Relaxed structures: C2/c Ta2O5(100) on Pnma LaFeO3(110)

2 cells of Ta2O5(100) on 1 of LaFeO3(110), with [001] along [001]; the film is strained by +0.4% and −0.9% in the plane and +0.2% along its normal. The learned potential PET-MAD placed the film on the substrate, for up to three pairs of terminations. DFT then relaxed up to 6 Å on each side of the interface, with the rest of the substrate held and the rest of the film rigid, and the same atoms of each slab alone.

The interface (16 Fe, 16 La, 108 O and 24 Ta atoms), relaxed in r2SCAN+rVV10:
164
Lattice="5.5332 0 0 0 9.5853 0 0 0 50.4" pbc="T T F"
O 5.285 5.746 6.764
La 3.23 5.103 7.036
O 3.803 2.833 7.397
O 2.238 7.223 7.429
Fe 0.538 6.742 8.037
Fe 2.805 1.77 8.465
O 1.461 0.587 8.847
O 4.012 5.287 9.217
O 5.323 7.962 9.259
La 5.392 3.29 9.449
O 1.213 5.622 9.41
La 2.942 8.13 9.397
O 4.103 0.93 9.561
O 2.202 3.078 9.641
Fe 0.156 0.099 10.268
Fe 2.648 4.796 10.427
O 1.522 8.723 11.263
La 0.009 6.507 11.41
O 0.378 1.684 11.45
O 4.024 3.74 11.53
O 3.087 6.439 11.52
La 2.825 1.569 11.71
O 1.229 4.407 11.729
O 4.292 8.917 11.779
Fe 0 3.223 12.666
Fe 2.767 8.016 12.666
O 1.206 7.066 13.468
O 2.353 0.07 13.733
La 2.731 4.914 13.661
O 4.328 2.062 13.765
O 1.561 2.781 13.828
O 5.12 4.773 13.86
La 5.498 9.514 13.932
O 3.972 7.362 14.125
Fe 2.767 1.62 14.927
Fe 0 6.412 14.927
O 1.561 5.463 15.729
La 0.035 3.31 15.922
O 3.972 0.459 16.026
O 0.413 8.052 15.994
O 1.206 1.177 16.089
O 3.18 3.17 16.121
La 2.802 7.911 16.193
O 4.328 5.759 16.386
Fe 0 0.017 17.188
Fe 2.767 4.809 17.188
O 1.206 3.86 17.99
La 2.731 1.707 18.184
O 2.353 6.449 18.255
O 4.328 8.441 18.288
O 1.561 9.16 18.35
O 5.12 1.567 18.382
La 5.498 6.308 18.454
O 3.972 4.156 18.648
Fe 2.76 7.99 19.444
Fe 0.015 3.215 19.454
O 1.581 2.249 20.265
La 0.035 0.145 20.416
O 0.426 4.868 20.469
O 3.961 6.832 20.607
O 1.175 7.596 20.611
O 3.159 9.56 20.594
La 2.837 4.675 20.784
O 4.389 2.547 20.928
Fe 0.042 6.34 21.669
Fe 2.848 1.591 21.753
O 1.237 0.647 22.559
O 2.436 3.235 22.716
O 1.715 5.937 22.739
La 2.747 8.123 22.662
O 4.521 5.068 22.939
O 4.093 0.789 23.016
O 5.074 7.835 22.96
La 0.082 2.931 23.066
Fe 5.521 9.495 23.839
Fe 3.042 4.4 24.152
La 0.43 6.318 24.712
O 1.405 8.476 24.749
O 4.123 3.046 24.99
O 1.336 4.071 25.093
O 3.202 6.073 25.24
O 5.225 0.665 25.673
O 2.445 0.868 26.202
Ta 3.923 1.974 26.64
O 5.23 5.286 26.657
O 5 7.916 26.684
Ta 1.109 9.202 26.696
Ta 3.75 6.612 27.014
Ta 1.081 3.997 27.084
O 2.136 7.635 27.142
O 2.924 3.519 27.225
O 0.155 2.487 27.407
O 0.907 0.067 28.53
O 3.713 1.232 28.523
O 1.105 4.97 28.74
O 3.715 5.865 28.741
O 1.855 2.74 29.988
O 4.625 3.341 29.994
O 1.865 7.554 29.998
O 4.634 8.11 29.969
Ta 3.421 1.803 30.287
Ta 0.643 9.052 30.348
Ta 0.637 4.245 30.426
Ta 3.388 6.619 30.452
O 2.437 0.291 31.165
O 5.205 0.989 31.167
O 2.426 5.097 31.236
O 5.2 5.795 31.218
O 3.503 2.702 32.31
O 0.744 3.392 32.305
O 3.503 7.495 32.31
O 0.744 8.185 32.305
Ta 5.311 1.857 33.125
Ta 2.534 4.217 33.131
Ta 5.311 6.65 33.125
Ta 2.534 9.01 33.131
O 4.073 0.37 33.516
O 1.312 0.937 33.523
O 4.073 5.163 33.516
O 1.312 5.729 33.523
O 4.961 2.576 34.865
O 2.156 3.52 34.867
O 4.961 7.369 34.865
O 2.156 8.313 34.867
O 0.263 0.367 36.207
O 3.033 0.939 36.215
O 0.263 5.16 36.207
O 3.033 5.731 36.215
Ta 4.575 1.88 36.597
Ta 1.797 4.242 36.603
Ta 4.575 6.673 36.597
Ta 1.797 9.035 36.603
O 0.833 2.707 37.424
O 3.609 3.398 37.421
O 0.833 7.5 37.424
O 3.609 8.191 37.421
O 1.912 0.306 38.525
O 4.686 0.996 38.52
O 1.912 5.098 38.525
O 4.686 5.788 38.52
Ta 0.949 1.836 39.346
Ta 3.719 4.263 39.341
Ta 0.949 6.629 39.346
Ta 3.719 9.056 39.341
O 2.482 2.771 39.739
O 5.247 3.328 39.746
O 2.482 7.563 39.739
O 5.247 8.121 39.746
O 3.367 0.186 41.071
O 0.601 1.123 41.076
O 3.367 4.979 41.071
O 0.601 5.915 41.076
O 4.509 2.913 42.838
O 1.742 3.194 42.838
O 4.509 7.705 42.838
O 1.742 7.986 42.838
Ta 0.506 1.717 42.868
Ta 3.272 4.386 42.864
Ta 0.506 6.509 42.868
Ta 3.272 9.178 42.864
O 4.768 0.518 43.691
O 2.003 0.797 43.69
O 4.768 5.311 43.691
O 2.003 5.589 43.69

The strained slab of C2/c Ta2O5(100) alone (60 O and 24 Ta atoms), relaxed in r2SCAN+rVV10:
84
Lattice="5.5332 0 0 0 9.5853 0 0 0 30.72" pbc="T T F"
O 5.115 0.494 6.541
O 2.349 0.801 6.54
O 5.115 5.286 6.54
O 2.349 5.593 6.54
Ta 3.866 1.707 7.359
O 5.39 2.899 7.417
O 2.624 3.187 7.417
Ta 1.1 4.378 7.358
Ta 3.866 6.499 7.359
O 5.39 7.692 7.418
O 2.624 7.98 7.417
Ta 1.1 9.171 7.358
O 1 0.187 9.146
O 3.766 1.105 9.148
O 1 4.98 9.146
O 3.766 5.898 9.148
O 1.9 2.766 10.483
O 4.665 3.317 10.488
O 1.9 7.559 10.483
O 4.665 8.11 10.488
Ta 3.432 1.824 10.88
Ta 0.668 4.257 10.876
Ta 3.432 6.616 10.88
Ta 0.668 9.049 10.876
O 2.458 0.303 11.703
O 5.228 0.99 11.7
O 2.458 5.096 11.703
O 5.228 5.782 11.7
O 3.528 2.697 12.805
O 0.769 3.387 12.8
O 3.528 7.49 12.805
O 0.769 8.18 12.8
Ta 5.336 1.852 13.62
Ta 2.558 4.212 13.627
Ta 5.336 6.644 13.62
Ta 2.558 9.004 13.627
O 4.097 0.365 14.012
O 1.336 0.931 14.018
O 4.097 5.157 14.012
O 1.336 5.724 14.018
O 4.986 2.571 15.36
O 2.181 3.515 15.363
O 4.986 7.364 15.36
O 2.181 8.308 15.363
O 0.287 0.362 16.702
O 3.058 0.933 16.71
O 0.287 5.155 16.702
O 3.058 5.726 16.71
Ta 4.599 1.875 17.093
Ta 1.821 4.237 17.099
Ta 4.599 6.667 17.093
Ta 1.821 9.03 17.099
O 0.858 2.702 17.919
O 3.633 3.393 17.916
O 0.858 7.495 17.919
O 3.633 8.186 17.916
O 1.936 0.301 19.02
O 4.71 0.991 19.015
O 1.936 5.093 19.02
O 4.71 5.783 19.015
Ta 0.974 1.831 19.841
Ta 3.744 4.258 19.837
Ta 0.974 6.623 19.841
Ta 3.744 9.051 19.837
O 2.507 2.765 20.234
O 5.272 3.323 20.242
O 2.507 7.558 20.234
O 5.272 8.116 20.242
O 3.392 0.181 21.567
O 0.626 1.117 21.572
O 3.392 4.973 21.567
O 0.626 5.91 21.572
O 4.534 2.907 23.333
O 1.767 3.188 23.334
O 4.534 7.7 23.333
O 1.767 7.981 23.334
Ta 0.531 1.711 23.363
Ta 3.297 4.38 23.36
Ta 0.531 6.504 23.363
Ta 3.297 9.173 23.36
O 4.792 0.513 24.186
O 2.028 0.791 24.185
O 4.792 5.305 24.186
O 2.028 5.584 24.185

The interface (16 Fe, 16 La, 108 O and 24 Ta atoms), relaxed in r2SCAN+rVV10:
164
Lattice="5.5332 0 0 0 9.5853 0 0 0 50.4" pbc="T T F"
O 0.411 5.012 6.891
O 3.779 2.692 7.039
La 2.684 4.854 6.994
O 3.648 6.922 7.093
Fe 5.276 6.367 7.946
Fe 2.76 1.721 8.154
O 1.377 0.604 8.555
La 5.369 3.13 9.019
La 2.789 8.087 8.97
O 2.19 3.289 9.079
O 4.27 5.21 9.121
O 1.572 6.026 9.094
O 5.236 7.93 9.098
O 4.043 0.959 9.318
Fe 0.058 0.035 10.069
Fe 2.694 4.833 10.207
O 1.525 8.719 11
O 0.394 1.682 11.151
La 0.035 6.523 11.156
O 3.94 3.666 11.269
O 3.139 6.413 11.33
La 2.799 1.53 11.446
O 1.192 4.404 11.37
O 4.295 8.959 11.536
Fe 0 3.223 12.383
Fe 2.767 8.016 12.383
O 1.206 7.066 13.185
La 2.731 4.914 13.378
O 2.353 0.07 13.45
O 4.328 2.062 13.482
O 1.561 2.781 13.545
O 5.12 4.773 13.577
La 5.498 9.514 13.649
O 3.972 7.362 13.842
Fe 2.767 1.62 14.644
Fe 0 6.412 14.644
O 1.561 5.463 15.446
La 0.035 3.31 15.639
O 3.972 0.459 15.744
O 0.413 8.052 15.711
O 1.206 1.177 15.806
O 3.18 3.17 15.838
La 2.802 7.911 15.91
O 4.328 5.759 16.103
Fe 0 0.017 16.905
Fe 2.767 4.809 16.905
O 1.206 3.86 17.707
La 2.731 1.707 17.901
O 2.353 6.449 17.973
O 4.328 8.441 18.005
O 5.12 1.567 18.099
O 1.561 9.16 18.067
La 5.498 6.308 18.171
O 3.972 4.156 18.365
Fe 0.005 3.203 19.212
Fe 2.745 7.983 19.183
O 1.609 2.259 19.957
La 0.011 0.135 20.097
O 0.41 4.884 20.145
O 3.919 6.806 20.291
O 1.147 7.595 20.317
La 2.799 4.646 20.418
O 3.155 9.528 20.435
O 4.379 2.512 20.71
Fe 5.489 6.318 21.365
Fe 2.775 1.641 21.516
O 1.129 0.687 22.221
O 1.619 6.007 22.415
La 2.644 8.165 22.443
O 2.319 3.27 22.478
O 4.399 5.06 22.53
O 5.027 7.923 22.538
O 3.89 0.88 23.025
La 5.415 2.976 23.077
Fe 5.413 9.536 23.424
Fe 2.638 4.844 23.566
O 1.026 4.391 24.583
O 3.211 6.264 24.639
La 0.081 6.514 24.556
O 0.985 8.889 24.695
O 4.524 2.838 25.543
O 1.749 2.291 25.885
O 4.53 7.832 26.216
O 1.556 7.119 26.406
Ta 0.693 3.775 26.563
O 4.933 5.252 26.598
Ta 3.393 1.758 26.754
Ta 3.288 6.409 26.755
Ta 0.707 8.868 26.782
O 5.036 0.732 26.917
O 2.416 0.106 26.958
O 2.275 4.715 26.98
O 0.339 3.273 28.401
O 3.192 2.398 28.494
O 3.273 7.066 28.548
O 0.487 8.157 28.554
O 4.052 0.141 29.822
O 1.294 5.469 29.803
O 1.292 0.733 29.855
O 4.067 4.9 29.859
Ta 2.838 1.629 30.243
Ta 0.08 3.967 30.167
Ta 2.823 6.407 30.253
Ta 0.053 8.787 30.253
O 4.649 2.456 31.044
O 1.869 3.164 31.042
O 4.628 7.257 31.057
O 1.863 7.945 31.058
O 0.178 0.069 32.15
O 0.178 4.862 32.15
O 2.937 0.759 32.155
O 2.937 5.552 32.155
Ta 4.745 1.604 32.97
Ta 1.967 4.037 32.976
Ta 4.745 6.397 32.97
Ta 1.967 8.829 32.976
O 0.745 2.525 33.368
O 3.506 3.091 33.361
O 0.745 7.317 33.368
O 3.506 7.884 33.361
O 4.395 0.885 34.709
O 1.59 4.733 34.712
O 4.395 5.678 34.709
O 1.59 9.526 34.712
O 2.467 2.522 36.059
O 5.229 3.094 36.051
O 2.467 7.315 36.059
O 5.229 7.886 36.051
Ta 4.008 1.581 36.442
Ta 1.23 4.011 36.448
Ta 4.008 6.374 36.442
Ta 1.23 8.804 36.448
O 3.042 0.063 37.266
O 0.267 0.754 37.269
O 3.042 4.855 37.266
O 0.267 5.546 37.269
O 4.119 2.465 38.365
O 1.345 3.155 38.37
O 4.119 7.258 38.365
O 1.345 7.948 38.37
Ta 0.383 1.625 39.19
Ta 3.152 3.99 39.186
Ta 0.383 6.418 39.19
Ta 3.152 8.783 39.186
O 4.68 0.133 39.591
O 1.916 0.691 39.584
O 4.68 4.926 39.591
O 1.916 5.483 39.584
O 0.035 2.338 40.921
O 2.801 3.275 40.916
O 0.035 7.131 40.921
O 2.801 8.068 40.916
O 1.176 0.268 42.683
O 3.942 0.549 42.682
Ta 5.473 1.745 42.713
Ta 2.706 3.868 42.709
O 1.176 5.06 42.683
O 3.942 5.341 42.682
Ta 5.473 6.537 42.713
Ta 2.706 8.661 42.709
O 1.437 2.665 43.535
O 4.201 2.943 43.536
O 1.437 7.457 43.535
O 4.201 7.736 43.536

The interface (16 Fe, 16 La, 108 O and 24 Ta atoms), relaxed in r2SCAN+rVV10:
164
Lattice="5.5332 0 0 0 9.5853 0 0 0 50.4" pbc="T T F"
O 0.111 7.269 6.588
La 5.381 9.5 6.953
O 3.012 9.464 7.155
O 4.546 2.182 7.287
Fe 2.95 1.549 8.115
Fe 5.515 6.405 8.117
O 1.145 0.706 8.811
O 4.364 5.298 9.032
O 2.365 3.113 9.089
O 1.512 5.967 9.112
La 2.701 8.11 9.096
La 5.481 3.055 9.194
O 5.136 8.032 9.153
O 3.94 0.872 9.603
Fe 2.755 4.779 10.057
Fe 5.526 0.03 10.319
O 1.535 8.691 11.074
O 4.013 3.743 11.291
La 0 6.427 11.277
O 3.12 6.393 11.334
O 0.368 1.65 11.354
O 1.257 4.329 11.372
La 2.771 1.609 11.521
O 4.332 8.885 11.695
Fe 0 3.223 12.46
Fe 2.767 8.016 12.46
O 1.206 7.066 13.262
O 2.353 0.07 13.527
La 2.731 4.914 13.456
O 4.328 2.062 13.56
O 1.561 2.781 13.622
O 5.12 4.773 13.654
La 5.498 9.514 13.726
O 3.972 7.362 13.92
Fe 2.767 1.62 14.722
Fe 0 6.412 14.722
O 1.561 5.463 15.523
La 0.035 3.31 15.717
O 3.972 0.459 15.821
O 0.413 8.052 15.789
O 1.206 1.177 15.883
O 3.18 3.17 15.916
La 2.802 7.911 15.987
O 4.328 5.759 16.181
Fe 0 0.017 16.983
Fe 2.767 4.809 16.983
O 1.206 3.86 17.785
La 2.731 1.707 17.978
O 2.353 6.449 18.05
O 4.328 8.441 18.082
O 1.561 9.16 18.145
O 5.12 1.567 18.177
La 5.498 6.308 18.249
O 3.972 4.156 18.442
Fe 5.527 3.217 19.243
Fe 2.751 7.991 19.236
O 1.504 2.285 20.1
La 0.014 0.041 20.225
O 3.139 0.012 20.312
O 0.406 4.869 20.279
La 2.795 4.752 20.437
O 3.993 6.874 20.383
O 1.188 7.557 20.367
O 4.256 2.611 20.676
Fe 2.767 1.577 21.444
Fe 0.048 6.358 21.632
O 1.223 0.637 22.284
La 2.845 8.139 22.449
O 1.75 5.956 22.462
O 4.42 5.077 22.596
O 3.994 0.839 22.746
La 5.45 2.892 22.706
O 5.201 7.934 22.721
O 2.351 3.169 22.757
Fe 2.803 4.882 23.527
Fe 0.25 9.366 23.774
O 2.083 8.912 24.515
O 0.04 1.413 24.677
La 2.603 1.582 24.857
O 2.531 4.885 25.247
O 3.885 2.827 26.239
O 0.837 7.538 26.154
O 3.749 7.18 26.269
O 1.126 2.981 26.375
O 3.926 0.238 26.557
Ta 2.418 8.44 26.734
O 1.294 0.473 26.906
Ta 5.305 1.637 26.879
Ta 2.538 4.173 27.066
Ta 5.253 6.487 27.316
O 4.247 4.932 27.555
O 1.364 5.517 27.622
O 2.322 8.118 28.624
O 5.116 2.097 28.707
O 2.382 3.225 28.81
O 5.07 7.316 28.954
O 3.247 0.594 30.124
O 0.429 4.858 30.12
O 3.192 5.463 30.147
O 0.492 0.066 30.156
Ta 4.77 1.553 30.509
Ta 1.993 3.907 30.495
Ta 2.018 8.684 30.451
Ta 4.747 6.324 30.598
O 1.014 2.397 31.328
O 3.796 3.086 31.322
O 1.044 7.183 31.333
O 3.77 7.876 31.358
O 4.858 0.683 32.443
O 2.099 4.786 32.438
O 4.858 5.476 32.443
O 2.099 9.579 32.438
Ta 1.133 1.529 33.258
Ta 3.889 3.961 33.265
Ta 1.133 6.321 33.258
Ta 3.889 8.754 33.265
O 5.428 3.016 33.65
O 5.428 7.808 33.65
O 2.667 2.449 33.656
O 2.667 7.242 33.656
O 0.783 0.809 34.998
O 3.511 4.658 35.001
O 0.783 5.602 34.998
O 3.511 9.45 35.001
O 4.388 2.447 36.348
O 1.618 3.018 36.34
O 4.388 7.239 36.348
O 1.618 7.811 36.34
Ta 0.397 1.506 36.731
Ta 3.152 3.936 36.737
Ta 0.397 6.298 36.731
Ta 3.152 8.729 36.737
O 2.188 0.678 37.557
O 4.964 4.78 37.554
O 2.188 5.471 37.557
O 4.964 9.573 37.554
O 0.508 2.39 38.653
O 3.267 3.08 38.658
O 0.508 7.183 38.653
O 3.267 7.873 38.658
Ta 2.304 1.55 39.479
Ta 5.074 3.915 39.475
Ta 2.304 6.342 39.479
Ta 5.074 8.707 39.475
O 1.069 0.058 39.88
O 3.837 0.615 39.872
O 1.069 4.85 39.88
O 3.837 5.408 39.872
O 1.956 2.263 41.21
O 4.722 3.2 41.205
O 1.956 7.056 41.21
O 4.722 7.992 41.205
O 3.097 0.192 42.972
O 0.331 0.473 42.971
Ta 1.861 1.669 43.002
Ta 4.627 3.793 42.998
O 3.097 4.985 42.972
O 0.331 5.266 42.971
Ta 1.861 6.462 43.002
Ta 4.627 8.585 42.998
O 3.358 2.589 43.823
O 0.59 2.868 43.824
O 3.358 7.382 43.823
O 0.59 7.66 43.824
